Relaxed structures: F-43m AlP(111)A on Pmn21 Ag3PSe4(010)

8 cells of AlP(111)A on 2 of Ag3PSe4(010), with [10-1] along [100]; the film is strained by +3.2% and +1.9% in the plane and −1.1% along its normal. The learned potential PET-MAD placed the film on the substrate, for up to three pairs of terminations. DFT then relaxed up to 6 Å on each side of the interface, with the rest of the substrate held and the rest of the film rigid, and the same atoms of each slab alone.

The interface (48 Ag, 56 Al, 72 P and 64 Se atoms), relaxed in r2SCAN+rVV10:
240
Lattice="0 7.9721 0 -13.6347 0 0 0 0 64" pbc="T T F"
Se -9.807 1.784 7.696
Se -2.989 1.784 7.696
Se -9.803 6.195 7.695
Se -2.985 6.195 7.695
Se -12.723 7.962 8.685
Se -5.905 7.962 8.685
P -10.497 0.003 8.84
P -3.679 0.003 8.84
Ag -7.552 2.116 8.841
Ag -0.735 2.116 8.841
Ag -7.555 5.837 8.828
Ag -0.737 5.837 8.828
Ag -9.965 3.989 9.2
Ag -3.147 3.989 9.2
Se -12.836 3.983 9.729
Se -6.019 3.983 9.729
Se -9.579 0.003 10.899
Se -2.762 0.003 10.899
Ag -6.838 0 11.17
Ag -0.02 0 11.17
Se -9.247 3.985 11.732
P -7.016 3.987 11.71
Se -2.43 3.985 11.732
P -0.199 3.987 11.71
Ag -10.624 1.806 12.464
Ag -3.807 1.806 12.464
Ag -10.624 6.166 12.464
Ag -3.807 6.166 12.464
Se -13.167 2.17 12.791
Se -6.349 2.17 12.791
Se -13.167 5.802 12.791
Se -6.349 5.802 12.791
Se -9.758 1.816 15
Se -2.941 1.816 15
Se -9.758 6.157 15
Se -2.941 6.157 15
Ag -7.216 2.18 15.328
Ag -0.399 2.18 15.328
Ag -7.216 5.792 15.328
Ag -0.399 5.792 15.328
Se -12.659 0 16.076
P -10.439 0 16.12
Se -5.842 0 16.076
P -3.622 0 16.12
Ag -10.229 3.986 16.445
Ag -3.412 3.986 16.445
Se -12.914 3.986 16.82
Se -6.097 3.986 16.82
Se -9.505 0 18.137
Se -2.688 0 18.137
Ag -6.821 0 18.512
Ag -0.003 0 18.512
P -7.031 3.986 18.838
P -0.213 3.986 18.838
Se -9.251 3.986 18.881
Se -2.433 3.986 18.881
Ag -10.624 1.806 19.63
Ag -3.807 1.806 19.63
Ag -10.624 6.166 19.63
Ag -3.807 6.166 19.63
Se -13.167 2.17 19.957
Se -6.349 2.17 19.957
Se -13.167 5.802 19.957
Se -6.349 5.802 19.957
Se -9.758 1.816 22.166
Se -2.941 1.816 22.166
Se -9.758 6.157 22.166
Se -2.941 6.157 22.166
Ag -7.216 2.18 22.494
Ag -0.399 2.18 22.494
Ag -7.216 5.792 22.494
Ag -0.399 5.792 22.494
Se -12.659 0 23.242
Se -5.842 0 23.242
P -10.439 0 23.286
P -3.622 0 23.286
Ag -10.229 3.986 23.611
Ag -3.412 3.986 23.611
Se -12.914 3.986 23.986
Se -6.097 3.986 23.986
Se -9.505 0 25.303
Se -2.688 0 25.303
Ag -6.821 0 25.678
Ag -0.003 0 25.678
Se -9.251 3.986 26.047
P -7.031 3.986 26.003
Se -2.433 3.986 26.047
P -0.213 3.986 26.003
Ag -10.624 1.806 26.796
Ag -3.807 1.806 26.796
Ag -10.624 6.166 26.796
Ag -3.807 6.166 26.796
Se -13.167 2.17 27.123
Se -6.349 2.17 27.123
Se -13.167 5.802 27.123
Se -6.349 5.802 27.123
Se -9.758 1.816 29.332
Se -2.941 1.816 29.332
Se -9.758 6.157 29.332
Se -2.941 6.157 29.332
Ag -7.216 2.18 29.66
Ag -0.399 2.18 29.66
Ag -7.216 5.792 29.66
Ag -0.399 5.792 29.66
Se -12.639 0.002 30.311
Se -5.813 0.006 30.268
P -10.428 0.002 30.479
P -3.597 7.964 30.463
Ag -10.066 3.999 30.798
Ag -3.128 3.945 30.941
Se -5.88 3.981 30.894
Se -12.799 4.007 30.969
Se -2.823 7.697 32.538
Se -9.662 0.352 32.571
Ag -7.095 7.858 32.612
Ag -0.252 0.154 32.692
P -6.712 4 32.938
P -13.466 4.095 33.075
Se -8.899 3.894 33.15
Se -2.071 4.378 33.41
Ag -3.087 2.034 33.629
Se -5.683 5.863 33.703
Se -12.465 5.992 33.749
Se -5.814 2.076 33.752
Se -12.52 2.196 33.778
Ag -9.297 6.361 34.24
Ag -2.572 0.191 35.963
Ag -9.405 4.104 35.996
Al -5.965 6.091 36.142
Al -5.992 2.07 36.206
Al -12.807 2.22 36.212
Al -2.455 4.17 36.151
Al -12.818 6.02 36.198
Al -9.337 0.174 36.417
P -11.684 0.134 36.725
P -4.881 0.093 36.676
P -8.238 2.138 36.74
P -1.433 2.175 36.673
P -8.236 6.138 36.666
P -1.433 6.154 36.7
P -11.669 4.123 36.827
P -4.796 4.09 36.753
Al -4.869 0.099 39.046
Al -11.698 0.13 39.135
Al -8.269 2.098 39.1
Al -1.473 2.126 39.053
Al -11.703 4.101 39.14
Al -4.831 4.101 39.132
Al -8.303 6.09 39.09
Al -1.451 6.098 39.062
P -7.146 0.098 39.847
P -0.346 0.131 39.835
P -3.743 2.087 39.842
P -7.14 4.106 39.825
P -3.725 6.104 39.846
P -10.549 2.11 39.859
P -0.35 4.105 39.864
P -10.566 6.103 39.852
Al -7.152 0.116 42.219
Al -0.335 0.116 42.219
Al -10.56 2.109 42.219
Al -3.743 2.109 42.219
Al -7.152 4.102 42.219
Al -0.335 4.102 42.219
Al -10.56 6.095 42.219
Al -3.743 6.095 42.219
P -9.431 0.117 42.969
P -2.614 0.117 42.969
P -12.84 2.11 42.969
P -6.023 2.11 42.969
P -9.431 4.103 42.969
P -2.614 4.103 42.969
P -12.84 6.096 42.969
P -6.023 6.096 42.969
Al -9.424 0.116 45.34
Al -2.607 0.116 45.34
Al -12.833 2.109 45.34
Al -6.016 2.109 45.34
Al -9.424 4.102 45.34
Al -2.607 4.102 45.34
Al -12.833 6.095 45.34
Al -6.016 6.095 45.34
P -11.704 0.117 46.09
P -4.886 0.117 46.09
P -8.295 2.11 46.09
P -1.478 2.11 46.09
P -11.704 4.103 46.09
P -4.886 4.103 46.09
P -8.295 6.096 46.09
P -1.478 6.096 46.09
Al -11.697 0.116 48.46
Al -4.879 0.116 48.46
Al -8.288 2.109 48.46
Al -1.471 2.109 48.46
Al -11.697 4.102 48.46
Al -4.879 4.102 48.46
Al -8.288 6.095 48.46
Al -1.471 6.095 48.46
P -7.159 0.117 49.211
P -0.342 0.117 49.211
P -10.568 2.11 49.211
P -3.75 2.11 49.211
P -7.159 4.103 49.211
P -0.342 4.103 49.211
P -10.568 6.096 49.211
P -3.75 6.096 49.211
Al -7.152 0.116 51.581
Al -0.335 0.116 51.581
Al -10.56 2.109 51.581
Al -3.743 2.109 51.581
Al -7.152 4.102 51.581
Al -0.335 4.102 51.581
Al -10.56 6.095 51.581
Al -3.743 6.095 51.581
P -2.624 0.116 52.26
P -12.84 2.115 52.263
P -6.022 2.104 52.262
P -9.442 4.102 52.26
P -12.84 6.09 52.262
P -6.023 6.101 52.263
P -9.431 0.117 52.504
P -2.614 4.103 52.504
Al -2.801 0.121 54.602
Al -5.952 1.969 54.606
Al -12.768 2.263 54.606
Al -9.619 4.107 54.602
Al -12.77 5.955 54.606
Al -5.95 6.249 54.606
Al -9.434 0.127 54.974
Al -2.616 4.113 54.974
P -11.841 0.121 55.44
P -1.434 2 55.448
P -5.024 4.107 55.44
P -8.251 5.986 55.448
P -8.249 2.237 55.453
P -1.432 6.223 55.453
P -4.91 0.123 55.599
P -11.727 4.109 55.599
Al -0.356 0.126 56.313
Al -7.174 4.112 56.313

The strained slab of F-43m AlP(111)A alone (56 Al and 56 P atoms), relaxed in r2SCAN+rVV10:
112
Lattice="0 7.9721 0 -13.6347 0 0 0 0 33.6" pbc="T T F"
Al -9.226 0.127 6.954
P -4.675 0.128 7
Al -6.059 1.979 6.951
P -1.53 1.977 6.995
Al -12.877 2.263 6.952
P -8.346 2.264 6.995
P -11.492 4.113 7
Al -2.409 4.113 6.954
Al -12.876 5.965 6.951
P -8.347 5.963 6.995
Al -6.06 6.249 6.951
P -1.529 6.25 6.995
P -11.667 0.128 7.054
P -4.85 4.114 7.054
Al -4.852 0.128 9.378
Al -8.27 2.126 9.376
Al -1.453 2.115 9.376
Al -11.669 4.114 9.378
Al -8.271 6.101 9.376
Al -1.454 6.112 9.375
Al -11.675 0.128 9.48
Al -4.859 4.114 9.48
P -7.139 0.127 10.188
P -0.329 0.128 10.179
P -10.544 2.127 10.18
P -3.727 2.115 10.18
P -7.147 4.114 10.179
P -0.322 4.114 10.188
P -10.545 6.101 10.18
P -3.728 6.113 10.18
Al -7.147 0.128 12.552
Al -0.33 0.128 12.552
Al -10.556 2.121 12.552
Al -3.739 2.121 12.552
Al -7.147 4.114 12.552
Al -0.33 4.114 12.552
Al -10.556 6.107 12.552
Al -3.739 6.107 12.552
P -9.427 0.128 13.303
P -2.61 0.128 13.303
P -12.836 2.121 13.303
P -6.018 2.121 13.303
P -9.427 4.114 13.303
P -2.61 4.114 13.303
P -12.836 6.107 13.303
P -6.018 6.107 13.303
Al -9.42 0.128 15.673
Al -2.603 0.128 15.673
Al -12.829 2.121 15.673
Al -6.011 2.121 15.673
Al -9.42 4.114 15.673
Al -2.603 4.114 15.673
Al -12.829 6.107 15.673
Al -6.011 6.107 15.673
P -11.7 0.128 16.423
P -4.882 0.128 16.423
P -8.291 2.121 16.423
P -1.474 2.121 16.423
P -11.7 4.114 16.423
P -4.882 4.114 16.423
P -8.291 6.107 16.423
P -1.474 6.107 16.423
Al -11.692 0.128 18.794
Al -4.875 0.128 18.794
Al -8.284 2.121 18.794
Al -1.466 2.121 18.794
Al -11.692 4.114 18.794
Al -4.875 4.114 18.794
Al -8.284 6.107 18.794
Al -1.466 6.107 18.794
P -7.155 0.128 19.544
P -0.337 0.128 19.544
P -10.563 2.121 19.544
P -3.746 2.121 19.544
P -7.155 4.114 19.544
P -0.337 4.114 19.544
P -10.563 6.107 19.544
P -3.746 6.107 19.544
Al -7.147 0.128 21.915
Al -0.33 0.128 21.915
Al -10.556 2.121 21.915
Al -3.739 2.121 21.915
Al -7.147 4.114 21.915
Al -0.33 4.114 21.915
Al -10.556 6.107 21.915
Al -3.739 6.107 21.915
P -2.62 0.128 22.594
P -12.836 2.126 22.596
P -6.018 2.116 22.596
P -9.438 4.114 22.594
P -12.835 6.102 22.596
P -6.019 6.112 22.596
P -9.427 0.129 22.837
P -2.61 4.115 22.837
Al -2.797 0.132 24.935
Al -5.948 1.98 24.94
Al -12.763 2.274 24.94
Al -9.614 4.118 24.935
Al -12.765 5.966 24.94
Al -5.946 6.261 24.94
Al -9.43 0.138 25.308
Al -2.612 4.124 25.308
P -11.837 0.133 25.773
P -1.43 2.012 25.781
P -8.245 2.248 25.786
P -5.02 4.119 25.773
P -8.247 5.998 25.781
P -1.427 6.234 25.786
P -4.905 0.134 25.933
P -11.723 4.12 25.933
Al -0.352 0.137 26.647
Al -7.169 4.123 26.647

The interface (48 Ag, 56 Al, 72 P and 64 Se atoms), relaxed in r2SCAN+rVV10:
240
Lattice="0 7.9721 0 -13.6347 0 0 0 0 64" pbc="T T F"
Se -9.807 1.784 7.711
Se -2.989 1.784 7.711
Se -9.803 6.195 7.709
Se -2.985 6.195 7.709
Se -12.723 7.962 8.7
Se -5.905 7.962 8.7
Ag -7.555 5.837 8.842
Ag -0.737 5.837 8.842
P -10.497 0.003 8.854
P -3.679 0.003 8.854
Ag -7.552 2.116 8.855
Ag -0.735 2.116 8.855
Ag -9.965 3.989 9.214
Ag -3.147 3.989 9.214
Se -12.836 3.983 9.743
Se -6.019 3.983 9.743
Se -9.579 0.003 10.913
Se -2.762 0.003 10.913
Ag -6.838 0 11.184
Ag -0.02 0 11.184
Se -9.247 3.985 11.747
P -7.016 3.987 11.724
Se -2.43 3.985 11.747
P -0.199 3.987 11.724
Ag -10.624 1.806 12.478
Ag -3.807 1.806 12.478
Ag -10.624 6.166 12.478
Ag -3.807 6.166 12.478
Se -13.167 2.17 12.806
Se -6.349 2.17 12.806
Se -13.167 5.802 12.806
Se -6.349 5.802 12.806
Se -9.758 1.816 15.015
Se -2.941 1.816 15.015
Se -9.758 6.157 15.015
Se -2.941 6.157 15.015
Ag -7.216 2.18 15.342
Ag -0.399 2.18 15.342
Ag -7.216 5.792 15.342
Ag -0.399 5.792 15.342
Se -12.659 0 16.091
P -10.439 0 16.134
Se -5.842 0 16.091
P -3.622 0 16.134
Ag -10.229 3.986 16.46
Ag -3.412 3.986 16.46
Se -12.914 3.986 16.834
Se -6.097 3.986 16.834
Se -9.505 0 18.152
Se -2.688 0 18.152
Ag -6.821 0 18.527
Ag -0.003 0 18.527
Se -9.251 3.986 18.896
P -7.031 3.986 18.852
Se -2.433 3.986 18.896
P -0.213 3.986 18.852
Ag -10.624 1.806 19.644
Ag -3.807 1.806 19.644
Ag -10.624 6.166 19.644
Ag -3.807 6.166 19.644
Se -13.167 2.17 19.972
Se -6.349 2.17 19.972
Se -13.167 5.802 19.972
Se -6.349 5.802 19.972
Se -9.758 1.816 22.18
Se -2.941 1.816 22.18
Se -9.758 6.157 22.18
Se -2.941 6.157 22.18
Ag -7.216 2.18 22.508
Ag -0.399 2.18 22.508
Ag -7.216 5.792 22.508
Ag -0.399 5.792 22.508
Se -12.659 0 23.257
P -10.439 0 23.3
Se -5.842 0 23.257
P -3.622 0 23.3
Ag -10.229 3.986 23.625
Ag -3.412 3.986 23.625
Se -12.914 3.986 24
Se -6.097 3.986 24
Se -9.505 0 25.318
Se -2.688 0 25.318
Ag -6.821 0 25.692
Ag -0.003 0 25.692
P -7.031 3.986 26.018
P -0.213 3.986 26.018
Se -9.251 3.986 26.061
Se -2.433 3.986 26.061
Ag -10.624 1.806 26.81
Ag -3.807 1.806 26.81
Ag -10.624 6.166 26.81
Ag -3.807 6.166 26.81
Se -13.167 2.17 27.138
Se -6.349 2.17 27.138
Se -13.167 5.802 27.138
Se -6.349 5.802 27.138
Se -9.758 1.816 29.346
Se -2.941 1.816 29.346
Se -9.758 6.157 29.346
Se -2.941 6.157 29.346
Ag -7.216 2.18 29.674
Ag -0.399 2.18 29.674
Ag -7.216 5.792 29.674
Ag -0.399 5.792 29.674
Ag -11.107 3.97 30.22
Se -5.902 0.007 30.325
Se -12.675 7.938 30.334
P -3.694 0.003 30.381
P -10.451 7.964 30.407
Ag -3.496 4.012 31.046
Se -6.197 3.955 31.335
Se -13.258 4.025 31.649
Ag -0.497 0.834 32.331
Se -9.54 0.069 32.398
Se -2.99 0.164 32.462
Se -9.398 3.882 32.47
Ag -7.018 7.365 32.654
P -7.3 4.104 33.331
Ag -2.744 5.747 33.281
P -12.745 4.022 33.918
Ag -4.502 1.887 34.098
Se -2.531 3.47 34.23
Se -12.757 1.789 34.344
Se -7.124 1.959 34.266
P -10.615 4.505 34.314
Se -5.618 6.223 34.548
Ag -10.569 6.878 34.458
Ag -9.964 1.529 34.708
Se -0.596 6.904 34.774
P -4.439 7.917 35.645
Al -2.269 7.546 36.397
Al -3.058 3.723 36.551
Al -13.293 1.828 36.747
Al -6.773 2.051 36.72
Al -10.051 3.897 36.675
Al -9.999 7.835 36.724
Al -13.416 5.905 36.815
Al -6.586 5.852 36.758
P -5.726 0.007 37.441
P -1.943 1.747 37.419
P -12.274 3.896 37.436
P -5.375 3.872 37.398
P -8.846 5.819 37.436
P -8.971 1.941 37.526
P -1.986 5.594 37.635
P -12.223 7.838 37.612
Al -1.959 1.802 39.807
Al -5.391 3.846 39.799
Al -12.226 3.877 39.838
Al -8.787 5.836 39.822
Al -5.357 7.88 39.839
Al -8.833 1.902 39.883
Al -2.01 5.786 39.943
Al -12.214 7.843 39.929
P -11.104 1.887 40.621
P -4.236 1.879 40.583
P -0.858 3.798 40.617
P -7.653 3.862 40.606
P -11.064 5.842 40.605
P -4.302 5.849 40.597
P -0.872 7.796 40.624
P -7.667 7.857 40.559
Al -11.089 1.856 42.975
Al -4.272 1.856 42.975
Al -7.681 3.849 42.975
Al -0.863 3.849 42.975
Al -11.089 5.842 42.975
Al -4.272 5.842 42.975
Al -7.681 7.835 42.975
Al -0.863 7.835 42.975
P -13.369 1.856 43.726
P -6.552 1.856 43.726
P -9.96 3.849 43.726
P -3.143 3.849 43.726
P -13.369 5.843 43.726
P -6.552 5.843 43.726
P -9.96 7.835 43.726
P -3.143 7.835 43.726
Al -13.362 1.856 46.096
Al -6.544 1.856 46.096
Al -9.953 3.849 46.096
Al -3.136 3.849 46.096
Al -13.362 5.842 46.096
Al -6.544 5.842 46.096
Al -9.953 7.835 46.096
Al -3.136 7.835 46.096
P -8.824 1.856 46.846
P -2.007 1.856 46.846
P -12.233 3.849 46.846
P -5.415 3.849 46.846
P -8.824 5.843 46.846
P -2.007 5.843 46.846
P -12.233 7.835 46.846
P -5.415 7.835 46.846
Al -8.817 1.856 49.217
Al -2 1.856 49.217
Al -12.226 3.849 49.217
Al -5.408 3.849 49.217
Al -8.817 5.842 49.217
Al -2 5.842 49.217
Al -12.226 7.835 49.217
Al -5.408 7.835 49.217
P -11.096 1.856 49.967
P -4.279 1.856 49.967
P -7.688 3.849 49.967
P -0.87 3.849 49.967
P -11.096 5.843 49.967
P -4.279 5.843 49.967
P -7.688 7.835 49.967
P -0.87 7.835 49.967
Al -11.12 1.863 52.346
Al -4.285 1.862 52.334
Al -0.863 3.837 52.346
Al -7.681 3.874 52.346
Al -11.102 5.848 52.334
Al -4.303 5.85 52.346
Al -7.68 7.823 52.346
Al -0.864 7.86 52.346
P -13.382 1.863 53.067
P -6.591 1.863 53.093
P -9.96 3.836 53.094
P -3.143 3.877 53.093
P -13.409 5.849 53.093
P -6.565 5.849 53.067
P -3.143 7.822 53.094
P -9.96 7.863 53.093
Al -3.407 0.31 55.402
Al -13.389 1.866 55.447
Al -6.082 1.868 55.406
Al -3.409 3.422 55.403
Al -10.224 4.296 55.402
Al -12.899 5.854 55.406
Al -6.571 5.853 55.447
Al -10.227 7.408 55.403
P -12.279 3.83 56.35
P -5.462 7.816 56.35
P -1.994 1.866 56.359
P -5.462 3.888 56.352
P -8.811 5.852 56.359
P -12.279 7.874 56.352

The strained slab of F-43m AlP(111)A alone (56 Al and 56 P atoms), relaxed in r2SCAN+rVV10:
112
Lattice="0 7.9721 0 -13.6347 0 0 0 0 34.56" pbc="T T F"
P -7.663 3.853 6.673
P -0.845 7.838 6.673
Al -13.484 1.595 8.106
Al -6.668 2.123 8.107
Al -9.648 3.851 8.112
Al -6.666 5.582 8.106
Al -13.485 6.109 8.106
Al -2.83 7.838 8.111
P -12.209 3.853 8.532
P -5.392 7.84 8.531
Al -3.1 3.852 8.982
Al -9.917 7.837 8.981
P -8.807 1.851 9.126
P -1.988 1.866 9.125
P -5.371 3.852 9.124
P -1.989 5.837 9.126
P -8.806 5.851 9.125
P -12.188 7.838 9.123
Al -12.213 3.85 11.082
Al -5.394 7.837 11.081
Al -8.81 1.844 11.473
Al -1.993 1.873 11.472
Al -5.373 3.851 11.472
Al -1.993 5.831 11.473
Al -8.811 5.858 11.472
Al -12.19 7.837 11.471
P -4.294 1.807 12.115
P -11.111 1.909 12.115
P -0.801 3.852 12.116
P -11.112 5.793 12.115
P -4.294 5.895 12.115
P -7.617 7.836 12.116
P -7.672 3.852 12.152
P -0.854 7.838 12.152
Al -11.091 1.858 14.498
Al -4.273 1.858 14.498
Al -7.682 3.851 14.498
Al -0.865 3.851 14.498
Al -11.091 5.844 14.498
Al -4.273 5.844 14.498
Al -7.682 7.837 14.498
Al -0.865 7.837 14.498
P -13.37 1.858 15.248
P -6.553 1.858 15.248
P -9.962 3.851 15.248
P -3.144 3.851 15.248
P -13.37 5.844 15.248
P -6.553 5.844 15.248
P -9.962 7.837 15.248
P -3.144 7.837 15.248
Al -13.363 1.858 17.618
Al -6.546 1.858 17.618
Al -9.954 3.851 17.618
Al -3.137 3.851 17.618
Al -13.363 5.844 17.618
Al -6.546 5.844 17.618
Al -9.954 7.837 17.618
Al -3.137 7.837 17.618
P -8.825 1.858 18.369
P -2.008 1.858 18.369
P -12.234 3.851 18.369
P -5.417 3.851 18.369
P -8.825 5.844 18.369
P -2.008 5.844 18.369
P -12.234 7.837 18.369
P -5.417 7.837 18.369
Al -8.818 1.858 20.739
Al -2.001 1.858 20.739
Al -12.227 3.851 20.739
Al -5.41 3.851 20.739
Al -8.818 5.844 20.739
Al -2.001 5.844 20.739
Al -12.227 7.837 20.739
Al -5.41 7.837 20.739
P -11.098 1.858 21.49
P -4.281 1.858 21.49
P -7.689 3.851 21.49
P -0.872 3.851 21.49
P -11.098 5.844 21.49
P -4.281 5.844 21.49
P -7.689 7.837 21.49
P -0.872 7.837 21.49
Al -11.122 1.865 23.868
Al -4.286 1.864 23.856
Al -0.865 3.838 23.869
Al -7.682 3.876 23.868
Al -11.104 5.85 23.856
Al -4.304 5.851 23.868
Al -7.682 7.824 23.869
Al -0.865 7.862 23.868
P -13.384 1.865 24.589
P -6.593 1.865 24.615
P -9.962 3.838 24.617
P -3.144 3.879 24.616
P -13.41 5.851 24.615
P -6.566 5.851 24.589
P -3.144 7.824 24.617
P -9.962 7.865 24.616
Al -3.408 0.311 26.925
Al -6.083 1.869 26.928
Al -3.411 3.423 26.926
Al -10.226 4.298 26.925
Al -12.901 5.855 26.928
Al -10.228 7.409 26.926
Al -13.39 1.868 26.969
Al -6.573 5.854 26.969
P -1.996 1.868 27.882
P -12.281 3.832 27.872
P -5.463 3.89 27.874
P -8.813 5.854 27.882
P -5.464 7.818 27.872
P -12.281 7.876 27.874
